Relaxed structures: F-43m ZnSe(111)A on P-3m1 La2O3(0001)

4 cells of ZnSe(111)A on 4 of La2O3(0001), with [01-1] along [11-20]; the film is strained by −1.7% and −1.7% in the plane and +1.1% along its normal. The learned potential PET-MAD placed the film on the substrate, for up to three pairs of terminations. DFT then relaxed up to 6 Å on each side of the interface, with the rest of the substrate held and the rest of the film rigid, and the same atoms of each slab alone.

The interface (24 La, 36 O, 28 Se and 28 Zn atoms), relaxed in r2SCAN+rVV10:
116
Lattice="7.8482 0 0 -3.9241 6.7967 0 0 0 53.76" pbc="T T F"
O -0.001 2.262 7.033
O 3.923 2.262 7.033
O -1.963 5.66 7.033
O 1.961 5.66 7.033
La 1.959 1.127 7.661
La 5.883 1.127 7.661
La -0.003 4.525 7.661
La 3.921 4.525 7.661
O 0.003 0.007 9.196
O 3.927 0.007 9.196
O -1.959 3.405 9.196
O 1.965 3.405 9.196
La -0.003 2.263 10.691
La 3.921 2.263 10.691
La -1.965 5.662 10.691
La 1.959 5.662 10.691
O 1.964 1.134 11.364
O 5.888 1.134 11.364
O 0.002 4.532 11.364
O 3.926 4.532 11.364
O 0 2.266 13.13
O 3.924 2.266 13.13
O -1.962 5.664 13.13
O 1.962 5.664 13.13
La 1.962 1.133 13.788
La 5.886 1.133 13.788
La 0 4.531 13.788
La 3.924 4.531 13.788
O 0 0 15.278
O 3.924 0 15.278
O -1.962 3.398 15.278
O 1.962 3.398 15.278
La 0 2.266 16.769
La 3.924 2.266 16.769
La -1.962 5.664 16.769
La 1.962 5.664 16.769
O 1.962 1.133 17.427
O 5.886 1.133 17.427
O 0 4.531 17.427
O 3.924 4.531 17.427
O 0.001 2.266 19.119
O 3.925 2.294 19.262
O -1.986 5.65 19.26
O 1.987 5.65 19.261
La 1.928 1.152 19.864
La 5.922 1.153 19.864
La 0 4.491 19.864
La 3.924 4.532 19.93
O 0.002 0.221 21.344
O -1.768 3.289 21.346
O 1.773 3.289 21.345
O 0 6.795 21.464
O 3.927 4.531 22.824
La 3.927 2.242 22.859
La 0.003 2.266 22.851
La -1.937 5.675 22.86
La 1.944 5.676 22.858
O 1.985 1.121 23.544
O 5.869 1.122 23.542
O 0.004 4.553 23.544
Zn 2.068 1.075 25.58
Zn 5.791 1.075 25.579
Zn 0.007 4.647 25.581
Se 3.929 2.48 26.058
Se -2.141 5.557 26.059
Se 2.155 5.557 26.057
Se 0.006 2.265 26.167
Zn 3.934 2.267 28.49
Zn -1.953 5.663 28.491
Zn 1.974 5.662 28.49
Zn 0.009 2.265 28.619
Se 3.935 -0.001 29.351
Se -1.966 3.406 29.387
Se 1.985 3.405 29.386
Se -3.914 6.781 29.387
Zn -1.95 3.397 31.814
Zn 1.974 3.397 31.814
Zn -3.912 6.796 31.814
Zn 0.012 6.796 31.814
Se 1.974 1.132 32.668
Se 5.898 1.132 32.668
Se 0.012 4.53 32.668
Se 3.936 4.53 32.668
Zn 1.974 1.132 35.11
Zn 5.898 1.132 35.11
Zn 0.012 4.53 35.11
Zn 3.936 4.53 35.11
Se 0.012 2.265 35.964
Se 3.936 2.265 35.964
Se -1.95 5.663 35.964
Se 1.974 5.663 35.964
Zn 0.012 2.265 38.405
Zn 3.936 2.265 38.405
Zn -1.95 5.663 38.405
Zn 1.974 5.663 38.405
Se -1.95 3.397 39.259
Se 1.974 3.397 39.259
Se -3.912 6.796 39.259
Se 0.012 6.796 39.259
Zn -1.95 3.397 41.7
Zn 1.974 3.397 41.7
Zn -3.912 6.796 41.7
Zn 0.012 6.796 41.7
Se 1.972 1.134 42.515
Se 5.9 1.133 42.514
Se 0.013 4.528 42.513
Se 3.936 4.528 42.632
Zn 1.843 1.208 44.938
Zn 6.029 1.214 44.938
Zn 0.016 4.387 44.935
Zn 3.942 4.52 45.097
Se 3.935 2.213 45.913
Se -1.91 5.689 45.896
Se 1.942 5.69 45.895
Se 0.015 2.271 46.013
Zn 0.018 6.787 46.728

The strained slab of F-43m ZnSe(111)A alone (28 Se and 28 Zn atoms), relaxed in r2SCAN+rVV10:
56
Lattice="7.8482 0 0 -3.9241 6.7967 0 0 0 34.56" pbc="T T F"
Zn 2.129 1.049 6.896
Zn 5.76 1.055 6.898
Zn 0.012 4.698 6.901
Se 0.02 2.265 7.022
Se 3.942 2.506 6.973
Se -2.154 5.547 6.97
Se 2.179 5.549 6.973
Zn 3.942 2.279 9.415
Zn -1.957 5.658 9.414
Zn 1.99 5.659 9.416
Zn 0.019 2.267 9.502
Se 3.94 -0.001 10.293
Se -1.95 3.402 10.321
Se 1.986 3.402 10.321
Se -3.908 6.79 10.32
Zn -1.944 3.397 12.75
Zn 1.98 3.397 12.75
Zn -3.906 6.795 12.75
Zn 0.018 6.795 12.75
Se 1.98 1.131 13.604
Se 5.904 1.131 13.604
Se 0.017 4.53 13.604
Se 3.942 4.53 13.604
Zn 1.98 1.131 16.045
Zn 5.904 1.131 16.045
Zn 0.018 4.53 16.045
Zn 3.942 4.53 16.045
Se 0.017 2.264 16.899
Se 3.942 2.264 16.899
Se -1.945 5.663 16.899
Se 1.979 5.663 16.899
Zn 0.018 2.264 19.341
Zn 3.942 2.264 19.341
Zn -1.944 5.663 19.341
Zn 1.98 5.663 19.341
Se -1.945 3.397 20.194
Se 1.98 3.397 20.194
Se -3.907 6.795 20.194
Se 0.018 6.795 20.194
Zn -1.944 3.397 22.636
Zn 1.98 3.397 22.636
Zn -3.906 6.795 22.636
Zn 0.018 6.795 22.636
Se 5.906 1.133 23.45
Se 0.018 4.527 23.448
Se 1.978 1.133 23.45
Se 3.942 4.528 23.568
Zn 1.849 1.208 25.873
Zn 6.034 1.213 25.873
Zn 0.022 4.386 25.871
Zn 3.947 4.52 26.032
Se 3.941 2.212 26.849
Se -1.905 5.689 26.832
Se 1.948 5.69 26.831
Se 0.02 2.271 26.949
Zn 0.023 6.787 27.664

The interface (24 La, 36 O, 28 Se and 28 Zn atoms), relaxed in r2SCAN+rVV10:
116
Lattice="7.8482 0 0 -3.9241 6.7967 0 0 0 56" pbc="T T F"
O -0.001 2.262 7.488
O 3.923 2.262 7.488
O -1.963 5.66 7.488
O 1.961 5.66 7.488
La 1.959 1.127 8.117
La 5.883 1.127 8.117
La -0.003 4.525 8.117
La 3.921 4.525 8.117
O 0.003 0.007 9.652
O 3.927 0.007 9.652
O -1.959 3.405 9.652
O 1.965 3.405 9.652
La -0.003 2.263 11.146
La 3.921 2.263 11.146
La -1.965 5.662 11.146
La 1.959 5.662 11.146
O 1.964 1.134 11.819
O 5.888 1.134 11.819
O 0.002 4.532 11.819
O 3.926 4.532 11.819
O 0 2.266 13.585
O 3.924 2.266 13.585
O -1.962 5.664 13.585
O 1.962 5.664 13.585
La 1.962 1.133 14.243
La 5.886 1.133 14.243
La 0 4.531 14.243
La 3.924 4.531 14.243
O 0 0 15.733
O 3.924 0 15.733
O -1.962 3.398 15.733
O 1.962 3.398 15.733
La 0 2.266 17.224
La 3.924 2.266 17.224
La -1.962 5.664 17.224
La 1.962 5.664 17.224
O 1.962 1.133 17.882
O 5.886 1.133 17.882
O 0 4.531 17.882
O 3.924 4.531 17.882
O 0.024 2.245 19.58
O 1.978 5.634 19.581
O 3.868 2.282 19.925
O -1.993 5.669 19.983
La 5.93 1.094 20.333
La 0.064 4.479 20.334
La 1.862 1.179 20.444
La 3.825 4.575 20.437
O 7.518 0.164 21.83
O 1.586 3.577 21.895
O -1.543 3.062 22.027
O 0.467 6.558 22.021
O 2.146 1.035 22.994
O 4.068 4.363 22.956
La -1.693 5.467 23.137
La 4.142 2.1 23.213
La 0.087 2.113 23.436
La 2.094 5.591 23.422
O 5.763 1.151 24.516
O 0.053 4.447 24.524
Se -3.358 6.383 25.24
Zn 5.839 1.078 26.451
Zn 0.011 4.444 26.453
Zn 1.748 0.86 27.004
Zn 3.966 4.703 26.997
Se 3.781 2.249 27.325
Se -0.144 2.252 27.571
Se 1.827 5.667 27.572
Se -1.773 5.452 27.894
Zn 3.81 2.217 29.92
Zn -0.12 2.238 30.02
Zn 1.827 5.61 30.021
Zn -2.062 5.607 30.23
Se 1.85 3.35 30.901
Se 5.774 3.35 30.901
Se -0.113 6.748 30.901
Se 3.812 6.748 30.901
Zn 1.85 3.35 33.343
Zn 5.774 3.35 33.343
Zn -0.112 6.748 33.343
Zn 3.812 6.748 33.343
Se 1.849 1.085 34.197
Se 5.774 1.085 34.197
Se -0.113 4.483 34.197
Se 3.812 4.483 34.197
Zn 1.85 1.085 36.638
Zn 5.774 1.085 36.638
Zn -0.112 4.483 36.638
Zn 3.812 4.483 36.638
Se -0.113 2.217 37.492
Se 3.811 2.217 37.492
Se -2.075 5.616 37.492
Se 1.849 5.616 37.492
Zn -0.112 2.217 39.933
Zn 3.812 2.217 39.933
Zn -2.074 5.616 39.933
Zn 1.85 5.616 39.933
Se 1.85 3.35 40.787
Se 5.774 3.35 40.787
Se -0.113 6.748 40.787
Se 3.812 6.748 40.787
Zn 1.833 3.36 43.226
Zn 5.792 3.363 43.225
Zn -0.113 6.733 43.226
Zn 3.811 6.749 43.223
Se 1.863 1.093 44.088
Se 5.761 1.094 44.088
Se -0.111 4.487 44.064
Se 3.812 4.468 44.088
Zn 1.457 0.863 46.466
Zn 6.175 0.861 46.463
Zn -0.113 4.492 46.509
Zn 3.813 4.948 46.463
Se -0.107 2.273 47.519
Se -2.034 5.601 47.523
Se 1.81 5.598 47.521

The strained slab of F-43m ZnSe(111)A alone (28 Se and 28 Zn atoms), relaxed in r2SCAN+rVV10:
56
Lattice="7.8482 0 0 -3.9241 6.7967 0 0 0 35.84" pbc="T T F"
Se 4.428 5.757 6.647
Zn 4.427 3.741 8.18
Zn -1.682 6.76 8.19
Zn 2.684 6.762 8.188
Se 4.423 1.221 8.761
Zn 0.503 3.494 9.131
Se 0.501 1.202 9.4
Se -1.483 4.633 9.402
Se 2.489 4.634 9.4
Zn 4.425 1.222 11.47
Zn 0.502 1.226 11.803
Zn -1.457 4.619 11.804
Zn 2.461 4.619 11.803
Se 2.463 2.355 12.572
Se 6.387 2.355 12.572
Se 0.501 5.753 12.572
Se 4.425 5.753 12.572
Zn 2.463 2.355 15.013
Zn 6.387 2.355 15.013
Zn 0.501 5.753 15.013
Zn 4.425 5.753 15.013
Se 2.463 0.089 15.867
Se 6.387 0.089 15.867
Se 0.501 3.488 15.867
Se 4.425 3.488 15.867
Zn 2.463 0.089 18.308
Zn 6.387 0.089 18.308
Zn 0.501 3.488 18.308
Zn 4.425 3.488 18.308
Se 0.501 1.222 19.162
Se 4.425 1.222 19.162
Se -1.461 4.62 19.162
Se 2.463 4.62 19.162
Zn 0.501 1.222 21.604
Zn 4.425 1.222 21.604
Zn -1.461 4.62 21.604
Zn 2.463 4.62 21.604
Se 2.463 2.355 22.457
Se 6.387 2.355 22.457
Se 0.501 5.753 22.457
Se 4.425 5.753 22.457
Zn 2.447 2.365 24.897
Zn 6.405 2.367 24.896
Zn 0.501 5.738 24.896
Zn 4.425 5.753 24.893
Se 0.503 3.491 25.734
Se 2.476 0.098 25.758
Se 6.374 0.099 25.758
Se 4.426 3.472 25.758
Zn 4.427 3.953 28.133
Zn -1.853 6.664 28.136
Zn 2.865 6.663 28.134
Zn 0.5 3.497 28.179
Se 0.506 1.278 29.189
Se -1.42 4.605 29.193
Se 2.424 4.603 29.191
